Relaxed structures from a DFT study of BHF adsorbed on Mo(111)

They can include metastable forms and reference structures, such as a clean host or a free molecule. Learned potentials proposed many of the starting structures, and made any amorphous part.

A slab (BFHMo84), relaxed in rev-vdW-DF2 with the first 42 atoms held:
87
Lattice="11.7814 0 0 -5.8907 10.203 0 0 0 25" pbc="T T F"
Mo 9.257 0.486 6
Mo 1.683 1.943 6
Mo 5.891 3.401 6
Mo -1.683 4.859 6
Mo 2.525 6.316 6
Mo 6.732 7.774 6
Mo -0.841 9.231 6
Mo 6.732 0.972 6.909
Mo -0.841 2.429 6.909
Mo 3.366 3.887 6.909
Mo 7.574 5.344 6.909
Mo 0 6.802 6.909
Mo 4.208 8.26 6.909
Mo -3.366 9.717 6.909
Mo 0 0 7.818
Mo 4.208 1.458 7.818
Mo 8.415 2.915 7.818
Mo 0.842 4.373 7.818
Mo 5.049 5.83 7.818
Mo -2.525 7.288 7.818
Mo 1.683 8.745 7.818
Mo 9.257 0.486 8.727
Mo 1.683 1.943 8.727
Mo 5.891 3.401 8.727
Mo -1.683 4.859 8.727
Mo 2.525 6.316 8.727
Mo 6.732 7.774 8.727
Mo -0.841 9.231 8.727
Mo 6.732 0.972 9.636
Mo -0.841 2.429 9.636
Mo 3.366 3.887 9.636
Mo 7.574 5.344 9.636
Mo 0 6.802 9.636
Mo 4.208 8.26 9.636
Mo -3.366 9.717 9.636
Mo 0 0 10.545
Mo 4.208 1.458 10.545
Mo 8.415 2.915 10.545
Mo 0.842 4.373 10.545
Mo 5.049 5.83 10.545
Mo -2.525 7.288 10.545
Mo 1.683 8.745 10.545
Mo 9.259 0.485 11.468
Mo 1.679 1.945 11.468
Mo 5.891 3.401 11.467
Mo -1.682 4.859 11.464
Mo 2.522 6.318 11.458
Mo 6.731 7.773 11.464
Mo -0.841 9.232 11.466
Mo 6.73 0.969 12.396
Mo -0.841 2.422 12.402
Mo 3.365 3.884 12.402
Mo 7.577 5.343 12.399
Mo -0.003 6.799 12.396
Mo 4.203 8.254 12.412
Mo -3.372 9.712 12.403
Mo 4.2 1.456 13.285
Mo 8.418 2.912 13.29
Mo 0.831 4.381 13.29
Mo 5.046 5.834 13.294
Mo -2.526 7.285 13.291
Mo 1.675 8.746 13.271
Mo 5.874 10.193 13.3
Mo 9.232 0.473 14.297
Mo 1.662 1.944 14.293
Mo 5.895 3.405 14.286
Mo -1.682 4.844 14.29
Mo 2.514 6.318 14.269
Mo 6.734 7.771 14.297
Mo -0.84 9.244 14.291
Mo 6.723 0.986 15.02
Mo -0.839 2.426 15.028
Mo 3.373 3.857 15.007
Mo 7.578 5.337 15.023
Mo -0.038 6.802 15.035
Mo -3.371 9.713 15.023
Mo 4.215 8.256 15.06
Mo 4.19 1.458 15.742
Mo 8.416 2.908 15.743
Mo 5.067 5.813 15.739
Mo 0.84 4.372 15.78
Mo -2.537 7.286 15.75
Mo 1.653 8.763 15.786
Mo 5.879 10.201 15.755
B 2.089 6.622 16.491
H 2.073 7.692 17.259
F 2.056 5.594 17.496
